Relaxed structures from a DFT study of As substituting for Si at the coincidence interface of C54 TiSi2(001) with Ta-terminated WC-type TaN(0001)

They can include metastable forms and reference structures, such as a clean host or a free molecule. Learned potentials proposed many of the starting structures, and made any amorphous part.

A slab (AsN57Si83Ta76Ti42), relaxed in r2SCAN with the first 59 atoms held:
259
Lattice="11.873 4.1324 0 2.3153 12.3972 0 0 0 34.83" pbc="T T F"
N 11.844 4.145 13.745
N 8.96 4.377 13.738
N 6.085 4.59 13.733
N 10.556 6.762 13.746
N 7.686 6.989 13.722
N 4.837 7.207 13.717
N 1.982 7.398 13.747
N 12.201 9.172 13.735
N 6.466 9.595 13.705
N 3.54 9.807 13.711
N 9.671 14.342 13.713
N 4.454 2.196 13.775
N 1.575 2.393 13.783
N 3.201 4.788 13.755
N 9.325 9.377 13.777
N 10.945 11.767 13.788
N 8.063 11.978 13.762
N 5.159 12.203 13.761
N 12.563 14.166 13.763
Ta 7.452 3.585 15.12
Ta 4.952 8.907 15.101
Ta 4.6 3.892 15.247
Ta 1.677 4.059 15.21
Ta 11.893 5.793 15.221
Ta 8.993 6.063 15.205
Ta 6.201 6.26 15.228
Ta 3.402 6.442 15.21
Ta 10.73 8.451 15.205
Ta 7.803 8.623 15.22
Ta 2.095 9.028 15.248
Ta 12.369 10.837 15.216
Ta 6.556 11.261 15.179
Ta 3.634 11.432 15.209
Ta 11.091 13.462 15.218
Ta 8.157 13.649 15.183
Ta 2.965 1.464 15.34
Ta 9.436 11.041 15.331
Ta 12.641 15.888 15.252
Si 10.111 5.504 17.448
Si 2.297 7.098 17.423
Si 11.968 9.564 17.449
Si 7.32 9.838 17.435
Si 5.025 10.939 17.399
Si 9.688 13.972 17.405
Si 5.088 2.686 17.46
Si 5.08 5.472 17.479
Si 7.348 7.04 17.46
Si 12.4 7.008 17.458
Ti 7.539 4.386 17.619
Ti 4.884 8.118 17.614
Si 2.646 9.87 17.597
Si 12.076 15.005 17.581
Ti 2.792 4.176 17.679
Ti 9.619 8.371 17.657
Ti 11.904 12.332 17.666
Ti 2.766 12.532 17.655
Ti 7.364 12.45 17.655
Si 2.771 1.491 17.88
Si 9.625 11.016 17.877
Ta 2.973 1.469 6.51
Ta 7.47 3.642 6.503
Ta 4.588 3.86 6.507
Ta 1.707 4.078 6.51
Ta 11.966 5.819 6.509
Ta 9.086 6.036 6.504
Ta 6.204 6.253 6.501
Ta 3.323 6.47 6.504
Ta 10.701 8.429 6.508
Ta 7.821 8.647 6.503
Ta 4.939 8.864 6.5
Ta 2.058 9.081 6.504
Ta 12.316 10.82 6.508
Ta 9.436 11.039 6.509
Ta 6.555 11.258 6.506
Ta 3.674 11.475 6.506
Ta 11.05 13.43 6.507
Ta 8.169 13.648 6.508
Ta 12.666 15.823 6.506
N 4.471 2.192 7.983
N 1.591 2.411 7.985
N 11.849 4.152 7.981
N 8.969 4.368 7.977
N 6.086 4.585 7.976
N 3.206 4.802 7.981
N 10.585 6.762 7.981
N 7.704 6.979 7.975
N 4.822 7.195 7.974
N 1.941 7.413 7.979
N 12.2 9.153 7.983
N 9.32 9.373 7.981
N 6.439 9.59 7.975
N 3.556 9.807 7.976
N 10.934 11.763 7.983
N 8.055 11.981 7.982
N 5.172 12.2 7.981
N 12.549 14.155 7.979
N 9.668 14.371 7.98
Ta 2.971 1.469 9.411
Ta 7.468 3.642 9.397
Ta 4.586 3.859 9.404
Ta 1.707 4.077 9.408
Ta 11.964 5.819 9.407
Ta 9.084 6.036 9.399
Ta 6.204 6.253 9.395
Ta 3.322 6.469 9.399
Ta 10.7 8.429 9.405
Ta 7.821 8.647 9.398
Ta 4.939 8.864 9.392
Ta 2.058 9.08 9.4
Ta 12.316 10.82 9.406
Ta 9.436 11.039 9.409
Ta 6.554 11.258 9.401
Ta 3.672 11.475 9.401
Ta 11.05 13.429 9.404
Ta 8.168 13.647 9.404
Ta 12.665 15.823 9.402
N 4.823 7.195 10.845
N 6.442 9.592 10.847
N 3.555 9.808 10.849
N 4.466 2.191 10.867
N 1.59 2.409 10.869
N 11.846 4.152 10.86
N 8.968 4.368 10.852
N 6.084 4.584 10.852
N 3.205 4.799 10.859
N 10.582 6.762 10.859
N 7.703 6.98 10.851
N 1.944 7.412 10.858
N 12.2 9.154 10.862
N 9.322 9.376 10.861
N 10.935 11.761 10.865
N 8.057 11.98 10.861
N 5.171 12.204 10.863
N 12.551 14.155 10.859
N 9.668 14.368 10.854
Ta 2.965 1.468 12.334
Ta 7.467 3.639 12.291
Ta 4.583 3.856 12.313
Ta 1.704 4.075 12.317
Ta 11.957 5.819 12.316
Ta 9.082 6.037 12.303
Ta 6.2 6.252 12.294
Ta 3.327 6.464 12.304
Ta 10.699 8.433 12.312
Ta 7.825 8.654 12.299
Ta 4.942 8.866 12.281
Ta 2.059 9.081 12.308
Ta 12.321 10.821 12.314
Ta 9.443 11.039 12.332
Ta 6.557 11.261 12.303
Ta 3.67 11.477 12.304
Ta 11.054 13.424 12.311
Ta 8.168 13.643 12.307
Ta 12.662 15.821 12.311
Ti 3.795 6.253 19.626
Ti 8.615 6.257 19.61
Si 8.681 3.51 19.703
Si 10.968 4.83 19.717
Si 1.409 4.878 19.693
Si 6.186 4.851 19.685
Si 10.999 7.625 19.669
Si 6.23 7.662 19.694
Si 3.723 8.989 19.715
Ti 6.154 10.379 19.702
Si 13.297 11.805 19.724
Ti 8.56 14.522 19.712
Ti 1.458 2.141 19.804
Si 3.913 3.478 19.786
Si 8.491 9.034 19.77
Ti 10.949 10.357 19.791
Si 3.852 11.773 19.804
Si 8.53 11.793 19.829
Si 6.186 13.1 19.837
Si 10.861 13.123 19.798
Ti 13.296 14.516 19.775
Si 8.55 4.879 21.811
Ti 10.978 6.247 21.844
Ti 6.192 6.254 21.836
Si 3.856 7.626 21.848
Si 8.601 7.627 21.823
Si 1.454 0.721 21.906
Ti 3.852 2.123 21.923
Si 1.509 3.547 21.89
Si 6.258 3.536 21.857
Si 3.791 4.88 21.853
Ti 1.435 6.255 21.863
Si 6.119 8.973 21.862
Si 10.907 8.956 21.874
Ti 3.796 10.358 21.908
Ti 8.536 10.379 21.914
Si 6.201 11.74 21.921
Si 10.948 11.774 21.888
Si 13.271 13.122 21.887
Si 8.509 13.153 21.907
Ti 10.922 14.539 21.877
Si 13.33 15.906 21.886
Si 9.739 6.927 23.942
Si 0.299 1.437 24.015
Si 2.599 2.81 24.013
Si 7.364 2.794 23.971
Ti 5.031 4.198 24.011
Ti 9.756 4.186 23.973
Si 2.679 5.583 24
Si 7.417 5.593 23.964
Si 4.979 6.929 24.025
Ti 2.631 8.314 24
Ti 7.393 8.332 23.98
Ti 12.132 8.316 23.997
Si 5.038 9.68 24.049
Si 9.801 9.703 23.972
Si 2.568 11.074 24.025
Si 12.103 11.075 23.996
Ti 4.974 12.444 24.026
Ti 9.734 12.446 24.003
Si 7.375 13.816 24.039
Si 12.146 13.839 23.996
Si 7.323 11.046 24.065
Si 2.626 1.466 26.132
Si 4.977 2.779 26.142
Ti 7.402 4.16 26.091
Si 9.737 5.609 26.08
Si 2.642 6.927 26.138
Si 7.361 6.906 26.063
Si 12.072 6.952 26.134
Ti 9.762 8.315 26.076
Si 2.64 9.695 26.139
Si 12.162 9.707 26.109
Si 9.761 11.038 26.099
Si 9.737 13.843 26.113
Si 12.032 15.209 26.115
Ti 2.644 4.19 26.173
Si 5.1 5.571 26.189
Si 7.45 9.657 26.221
Si 4.968 11.058 26.165
Ti 7.339 12.447 26.221
Ti 2.56 12.459 26.215
Ti 12.135 12.457 26.164
Ti 5.019 8.309 26.267
Ti 1.36 2.143 28.246
Si 1.3 4.881 28.228
Si 10.684 4.971 28.231
Ti 8.461 6.266 28.203
Si 8.719 11.56 28.218
Si 10.775 13.161 28.213
Ti 13.223 14.552 28.211
Si 8.561 3.44 28.288
Si 4.027 3.536 28.291
Ti 3.865 6.215 28.258
Si 1.555 7.535 28.259
Si 10.925 7.68 28.263
Ti 6.235 10.441 28.269
Ti 10.996 10.42 28.252
Si 3.938 11.74 28.281
Si 5.937 13.317 28.274
Ti 8.479 14.391 28.256
Si 8.735 8.918 28.381
Si 3.53 9.131 28.375
Si 6.384 4.603 28.457
As 5.531 8.066 28.97

A slab (AsN57Si83Ta76Ti42), relaxed in r2SCAN with the first 59 atoms held:
259
Lattice="11.873 4.1324 0 2.3153 12.3972 0 0 0 34.83" pbc="T T F"
N 11.844 4.145 13.745
N 8.96 4.377 13.738
N 6.085 4.59 13.733
N 10.556 6.762 13.746
N 7.686 6.989 13.722
N 4.837 7.207 13.717
N 1.982 7.398 13.747
N 12.201 9.172 13.735
N 6.466 9.595 13.705
N 3.54 9.807 13.711
N 9.671 14.342 13.713
N 4.454 2.196 13.775
N 1.575 2.393 13.783
N 3.201 4.788 13.755
N 9.325 9.377 13.777
N 10.945 11.767 13.788
N 8.063 11.978 13.762
N 5.159 12.203 13.761
N 12.563 14.166 13.763
Ta 7.452 3.585 15.12
Ta 4.952 8.907 15.101
Ta 4.6 3.892 15.247
Ta 1.677 4.059 15.21
Ta 11.893 5.793 15.221
Ta 8.993 6.063 15.205
Ta 6.201 6.26 15.228
Ta 3.402 6.442 15.21
Ta 10.73 8.451 15.205
Ta 7.803 8.623 15.22
Ta 2.095 9.028 15.248
Ta 12.369 10.837 15.216
Ta 6.556 11.261 15.179
Ta 3.634 11.432 15.209
Ta 11.091 13.462 15.218
Ta 8.157 13.649 15.183
Ta 2.965 1.464 15.34
Ta 9.436 11.041 15.331
Ta 12.641 15.888 15.252
Si 10.111 5.504 17.448
Si 2.297 7.098 17.423
Si 11.968 9.564 17.449
Si 7.32 9.838 17.435
Si 5.025 10.939 17.399
Si 9.688 13.972 17.405
Si 5.088 2.686 17.46
Si 5.08 5.472 17.479
Si 7.348 7.04 17.46
Si 12.4 7.008 17.458
Ti 7.539 4.386 17.619
Ti 4.884 8.118 17.614
Si 2.646 9.87 17.597
Si 12.076 15.005 17.581
Ti 2.792 4.176 17.679
Ti 9.619 8.371 17.657
Ti 11.904 12.332 17.666
Ti 2.766 12.532 17.655
Ti 7.364 12.45 17.655
Si 2.771 1.491 17.88
Si 9.625 11.016 17.877
Ta 2.973 1.469 6.51
Ta 7.47 3.642 6.503
Ta 4.588 3.86 6.507
Ta 1.707 4.078 6.51
Ta 11.966 5.819 6.509
Ta 9.086 6.036 6.504
Ta 6.204 6.253 6.501
Ta 3.323 6.47 6.504
Ta 10.701 8.429 6.508
Ta 7.821 8.647 6.503
Ta 4.939 8.864 6.5
Ta 2.058 9.081 6.504
Ta 12.316 10.82 6.508
Ta 9.436 11.039 6.509
Ta 6.555 11.258 6.506
Ta 3.674 11.475 6.505
Ta 11.05 13.43 6.507
Ta 8.169 13.648 6.508
Ta 12.666 15.823 6.506
N 4.471 2.192 7.983
N 1.591 2.411 7.985
N 11.849 4.152 7.981
N 8.969 4.368 7.977
N 6.086 4.585 7.976
N 3.206 4.802 7.981
N 10.585 6.762 7.981
N 7.704 6.979 7.975
N 4.822 7.195 7.974
N 1.941 7.413 7.979
N 12.2 9.153 7.983
N 9.32 9.373 7.981
N 6.439 9.59 7.975
N 3.556 9.807 7.976
N 10.934 11.763 7.983
N 8.055 11.981 7.982
N 5.172 12.2 7.981
N 12.549 14.155 7.979
N 9.668 14.371 7.98
Ta 2.971 1.469 9.411
Ta 7.468 3.642 9.397
Ta 4.586 3.859 9.404
Ta 1.706 4.077 9.408
Ta 11.964 5.819 9.407
Ta 9.084 6.036 9.399
Ta 6.204 6.253 9.395
Ta 3.322 6.469 9.399
Ta 10.7 8.429 9.405
Ta 7.821 8.647 9.398
Ta 4.939 8.864 9.392
Ta 2.058 9.08 9.4
Ta 12.316 10.82 9.406
Ta 9.436 11.039 9.409
Ta 6.554 11.258 9.401
Ta 3.672 11.475 9.401
Ta 11.05 13.429 9.404
Ta 8.168 13.647 9.404
Ta 12.665 15.823 9.402
N 4.823 7.195 10.845
N 6.442 9.592 10.847
N 3.555 9.808 10.849
N 4.466 2.191 10.867
N 1.59 2.409 10.869
N 11.846 4.152 10.86
N 8.968 4.368 10.852
N 6.084 4.584 10.852
N 3.205 4.799 10.859
N 10.582 6.762 10.859
N 7.703 6.98 10.851
N 1.944 7.412 10.858
N 12.2 9.154 10.862
N 9.322 9.376 10.861
N 10.935 11.761 10.864
N 8.057 11.98 10.861
N 5.171 12.204 10.863
N 12.551 14.155 10.859
N 9.668 14.368 10.854
Ta 2.965 1.468 12.335
Ta 7.467 3.639 12.291
Ta 4.583 3.855 12.313
Ta 1.704 4.075 12.317
Ta 11.957 5.819 12.316
Ta 9.082 6.037 12.303
Ta 6.2 6.252 12.294
Ta 3.327 6.464 12.304
Ta 10.699 8.433 12.312
Ta 7.825 8.654 12.299
Ta 4.942 8.866 12.281
Ta 2.059 9.081 12.308
Ta 12.321 10.821 12.314
Ta 9.443 11.039 12.332
Ta 6.557 11.261 12.303
Ta 3.67 11.477 12.304
Ta 11.054 13.424 12.311
Ta 8.168 13.643 12.307
Ta 12.662 15.821 12.311
Ti 3.793 6.252 19.613
Ti 8.614 6.254 19.618
Si 8.686 3.51 19.71
Si 6.183 4.845 19.684
Si 10.971 4.839 19.723
Si 1.405 4.877 19.697
Si 11.001 7.625 19.681
Si 6.229 7.656 19.689
Si 3.728 8.992 19.704
Ti 6.156 10.379 19.697
Si 13.293 11.803 19.725
Ti 8.565 14.522 19.708
Ti 1.462 2.147 19.808
Si 3.919 3.475 19.776
Si 8.488 9.026 19.769
Ti 10.943 10.356 19.8
Si 3.855 11.78 19.792
Si 8.532 11.794 19.828
Si 6.194 13.109 19.831
Si 10.863 13.129 19.805
Ti 13.3 14.519 19.78
Si 3.797 4.876 21.821
Si 8.552 4.877 21.837
Ti 6.205 6.243 21.832
Si 3.848 7.624 21.823
Si 8.614 7.625 21.838
Si 6.133 8.97 21.841
Si 1.449 0.721 21.901
Ti 3.845 2.13 21.916
Si 1.503 3.549 21.91
Si 6.274 3.53 21.858
Ti 1.432 6.254 21.869
Ti 10.97 6.252 21.866
Si 10.898 8.954 21.898
Ti 3.786 10.364 21.879
Ti 8.549 10.371 21.907
Si 6.192 11.745 21.895
Si 10.945 11.783 21.894
Si 13.265 13.125 21.886
Si 8.514 13.154 21.901
Ti 10.92 14.545 21.897
Si 13.317 15.914 21.892
Si 4.981 6.908 23.936
Si 0.314 1.439 24.013
Si 2.598 2.792 24.047
Si 7.369 2.823 24.028
Ti 5.01 4.189 23.977
Ti 9.772 4.189 24.002
Si 2.669 5.523 23.977
Si 7.427 5.571 24.002
Si 9.72 6.925 23.993
Ti 2.632 8.315 23.995
Ti 7.375 8.31 23.978
Ti 12.131 8.316 24.032
Si 5.028 9.701 23.971
Si 9.788 9.699 24.028
Si 2.573 11.083 24.018
Si 7.333 11.063 23.995
Si 12.054 11.051 23.989
Ti 4.991 12.459 24.016
Ti 9.728 12.455 24.013
Si 12.143 13.83 24.008
Si 7.391 13.856 23.998
Si 5.03 2.801 26.118
Si 5.04 5.563 26.107
Si 9.787 5.571 26.133
Si 12.122 6.908 26.148
As 2.537 6.954 26.124
Si 7.301 6.957 26.132
Ti 4.957 8.288 26.079
Si 7.385 9.718 26.116
Si 12.019 9.697 26.148
Si 4.995 11.029 26.125
Ti 7.368 12.466 26.111
Si 9.789 13.835 26.138
Si 12.143 15.178 26.138
Si 2.731 1.427 26.173
Ti 2.611 4.191 26.226
Ti 7.407 4.2 26.234
Ti 9.724 8.291 26.191
Si 2.699 9.777 26.153
Si 9.649 11.076 26.156
Ti 12.121 12.443 26.155
Ti 2.63 12.469 26.207
Ti 6.316 2.213 28.237
Ti 8.481 6.206 28.217
Ti 3.705 6.294 28.191
Si 8.342 8.908 28.234
Si 3.985 11.698 28.249
Ti 1.506 2.093 28.254
Si 4.008 3.402 28.258
Si 8.824 3.368 28.288
Si 5.959 5.019 28.289
Si 10.781 4.953 28.291
Si 1.214 5.076 28.305
Si 11.126 7.571 28.294
Si 6.109 7.694 28.314
Si 3.982 9.029 28.337
Ti 10.753 10.337 28.279
Ti 6.251 10.428 28.299
Si 8.518 11.934 28.32
Si 6.258 13.126 28.33
Si 10.853 13.092 28.325
Ti 13.367 14.429 28.278
Si 12.875 11.841 28.596

A slab (AsN57Si83Ta76Ti42), relaxed in r2SCAN with the first 59 atoms held:
259
Lattice="11.873 4.1324 0 2.3153 12.3972 0 0 0 34.83" pbc="T T F"
N 11.844 4.145 13.745
N 8.96 4.377 13.738
N 6.085 4.59 13.733
N 10.556 6.762 13.746
N 7.686 6.989 13.722
N 4.837 7.207 13.717
N 1.982 7.398 13.747
N 12.201 9.172 13.735
N 6.466 9.595 13.705
N 3.54 9.807 13.711
N 9.671 14.342 13.713
N 4.454 2.196 13.775
N 1.575 2.393 13.783
N 3.201 4.788 13.755
N 9.325 9.377 13.777
N 10.945 11.767 13.788
N 8.063 11.978 13.762
N 5.159 12.203 13.761
N 12.563 14.166 13.763
Ta 7.452 3.585 15.12
Ta 4.952 8.907 15.101
Ta 4.6 3.892 15.247
Ta 1.677 4.059 15.21
Ta 11.893 5.793 15.221
Ta 8.993 6.063 15.205
Ta 6.201 6.26 15.228
Ta 3.402 6.442 15.21
Ta 10.73 8.451 15.205
Ta 7.803 8.623 15.22
Ta 2.095 9.028 15.248
Ta 12.369 10.837 15.216
Ta 6.556 11.261 15.179
Ta 3.634 11.432 15.209
Ta 11.091 13.462 15.218
Ta 8.157 13.649 15.183
Ta 2.965 1.464 15.34
Ta 9.436 11.041 15.331
Ta 12.641 15.888 15.252
Si 10.111 5.504 17.448
Si 2.297 7.098 17.423
Si 11.968 9.564 17.449
Si 7.32 9.838 17.435
Si 5.025 10.939 17.399
Si 9.688 13.972 17.405
Si 5.088 2.686 17.46
Si 5.08 5.472 17.479
Si 7.348 7.04 17.46
Si 12.4 7.008 17.458
Ti 7.539 4.386 17.619
Ti 4.884 8.118 17.614
Si 2.646 9.87 17.597
Si 12.076 15.005 17.581
Ti 2.792 4.176 17.679
Ti 9.619 8.371 17.657
Ti 11.904 12.332 17.666
Ti 2.766 12.532 17.655
Ti 7.364 12.45 17.655
Si 2.771 1.491 17.88
Si 9.625 11.016 17.877
Ta 2.973 1.469 6.51
Ta 7.47 3.642 6.503
Ta 4.588 3.86 6.507
Ta 1.707 4.078 6.51
Ta 11.966 5.819 6.509
Ta 9.086 6.036 6.504
Ta 6.204 6.253 6.501
Ta 3.323 6.47 6.504
Ta 10.701 8.429 6.508
Ta 7.821 8.647 6.503
Ta 4.939 8.864 6.5
Ta 2.058 9.081 6.504
Ta 12.316 10.82 6.508
Ta 9.436 11.039 6.509
Ta 6.555 11.258 6.506
Ta 3.674 11.475 6.505
Ta 11.05 13.43 6.507
Ta 8.169 13.648 6.508
Ta 12.666 15.823 6.506
N 4.471 2.192 7.983
N 1.591 2.411 7.985
N 11.849 4.152 7.981
N 8.969 4.368 7.977
N 6.086 4.585 7.976
N 3.206 4.802 7.981
N 10.585 6.762 7.981
N 7.704 6.979 7.975
N 4.822 7.195 7.974
N 1.941 7.413 7.979
N 12.2 9.153 7.983
N 9.32 9.373 7.981
N 6.439 9.59 7.975
N 3.556 9.807 7.976
N 10.934 11.763 7.983
N 8.055 11.981 7.982
N 5.172 12.2 7.981
N 12.549 14.155 7.979
N 9.668 14.371 7.98
Ta 2.971 1.469 9.411
Ta 7.468 3.642 9.397
Ta 4.586 3.859 9.404
Ta 1.706 4.077 9.408
Ta 11.964 5.819 9.407
Ta 9.084 6.036 9.399
Ta 6.204 6.253 9.395
Ta 3.322 6.469 9.399
Ta 10.7 8.429 9.405
Ta 7.821 8.647 9.398
Ta 4.939 8.864 9.392
Ta 2.058 9.08 9.4
Ta 12.316 10.82 9.406
Ta 9.436 11.039 9.409
Ta 6.554 11.258 9.401
Ta 3.672 11.475 9.401
Ta 11.05 13.429 9.404
Ta 8.168 13.647 9.404
Ta 12.665 15.823 9.402
N 4.823 7.195 10.845
N 6.442 9.592 10.847
N 3.555 9.808 10.849
N 4.466 2.191 10.867
N 1.59 2.409 10.869
N 11.846 4.152 10.86
N 8.968 4.368 10.852
N 6.084 4.584 10.852
N 3.205 4.799 10.859
N 10.582 6.762 10.859
N 7.703 6.98 10.851
N 1.944 7.412 10.858
N 12.2 9.154 10.862
N 9.322 9.376 10.861
N 10.935 11.761 10.864
N 8.057 11.98 10.861
N 5.171 12.204 10.863
N 12.551 14.155 10.859
N 9.668 14.368 10.854
Ta 2.965 1.468 12.335
Ta 7.467 3.639 12.291
Ta 4.583 3.855 12.313
Ta 1.704 4.075 12.317
Ta 11.957 5.819 12.316
Ta 9.082 6.037 12.303
Ta 6.2 6.252 12.294
Ta 3.327 6.464 12.304
Ta 10.699 8.433 12.312
Ta 7.825 8.654 12.299
Ta 4.942 8.866 12.281
Ta 2.059 9.081 12.308
Ta 12.321 10.821 12.314
Ta 9.443 11.039 12.332
Ta 6.557 11.261 12.303
Ta 3.67 11.477 12.304
Ta 11.054 13.424 12.311
Ta 8.168 13.643 12.307
Ta 12.662 15.821 12.311
Ti 3.793 6.252 19.614
Ti 8.611 6.257 19.622
Si 8.684 3.513 19.709
Si 6.184 4.845 19.681
Si 10.97 4.841 19.725
Si 1.407 4.877 19.693
Si 10.999 7.624 19.682
Si 6.231 7.659 19.686
Si 3.729 8.994 19.701
Ti 6.155 10.379 19.695
Si 13.294 11.806 19.722
Ti 8.563 14.518 19.712
Ti 1.459 2.144 19.8
Si 3.913 3.472 19.775
Si 8.49 9.027 19.783
Ti 10.946 10.355 19.801
Si 3.856 11.78 19.79
Si 8.534 11.788 19.836
Si 6.19 13.1 19.832
Si 10.863 13.12 19.809
Ti 13.299 14.522 19.779
Si 3.795 4.878 21.825
Si 8.551 4.875 21.838
Ti 6.208 6.248 21.823
Si 3.847 7.625 21.812
Si 8.62 7.627 21.85
Si 6.138 8.972 21.842
Si 1.448 0.721 21.892
Ti 3.858 2.119 21.911
Si 1.499 3.543 21.889
Si 6.274 3.53 21.856
Ti 1.426 6.256 21.86
Ti 10.967 6.254 21.874
Si 10.895 8.957 21.902
Ti 3.786 10.367 21.875
Ti 8.552 10.375 21.936
Si 6.205 11.737 21.905
Si 10.949 11.775 21.903
Si 13.262 13.125 21.883
Si 8.516 13.155 21.916
Ti 10.919 14.541 21.888
Si 13.314 15.915 21.897
Si 4.986 6.924 23.933
Si 0.299 1.429 24.024
Si 2.603 2.787 23.987
Si 7.362 2.808 23.999
Ti 5.007 4.183 23.976
Ti 9.77 4.205 24.015
Si 2.664 5.569 23.96
Si 7.43 5.591 23.988
Si 9.73 6.942 24.033
Ti 2.647 8.322 23.973
Ti 7.377 8.316 23.988
Ti 12.144 8.323 24.012
Si 5.037 9.716 23.955
Si 2.57 11.066 24.012
Si 12.097 11.065 24.024
Ti 9.732 12.444 24.017
Ti 4.981 12.452 24.007
Si 7.381 13.83 24.043
Si 12.139 13.832 24.005
Si 9.8 9.678 24.058
Si 7.343 11.081 24.051
Si 2.604 1.452 26.132
Si 4.959 2.834 26.134
Ti 2.63 4.182 26.098
Si 5.03 5.597 26.085
Si 2.647 6.919 26.082
Si 7.33 6.947 26.142
Si 12.111 6.894 26.084
Ti 5.007 8.322 26.054
Si 2.679 9.681 26.128
Si 7.434 9.686 26.139
Si 4.977 11.047 26.112
Si 9.764 11.058 26.149
Si 9.732 13.841 26.126
Si 12.065 15.174 26.114
Ti 7.387 4.184 26.167
Si 9.778 5.597 26.19
Si 12.201 9.728 26.154
Ti 2.566 12.417 26.209
Ti 7.34 12.466 26.249
Ti 12.134 12.47 26.178
Ti 9.813 8.303 26.285
Ti 1.281 2.163 28.23
Si 6.035 4.866 28.204
Si 1.549 4.967 28.236
Si 1.642 7.588 28.195
Ti 6.226 10.443 28.238
Si 3.94 11.651 28.244
Ti 8.462 14.506 28.218
Ti 13.313 14.46 28.21
Si 8.735 3.37 28.258
Si 3.847 3.539 28.278
Si 10.726 4.914 28.312
Ti 8.404 6.143 28.272
Ti 3.869 6.285 28.263
Si 6.108 7.742 28.275
Si 8.371 8.939 28.287
Si 3.88 8.976 28.268
Ti 11.024 10.441 28.268
Si 8.735 11.636 28.271
Si 10.732 13.226 28.265
Si 5.893 13.309 28.294
As 11.551 8.12 29.26
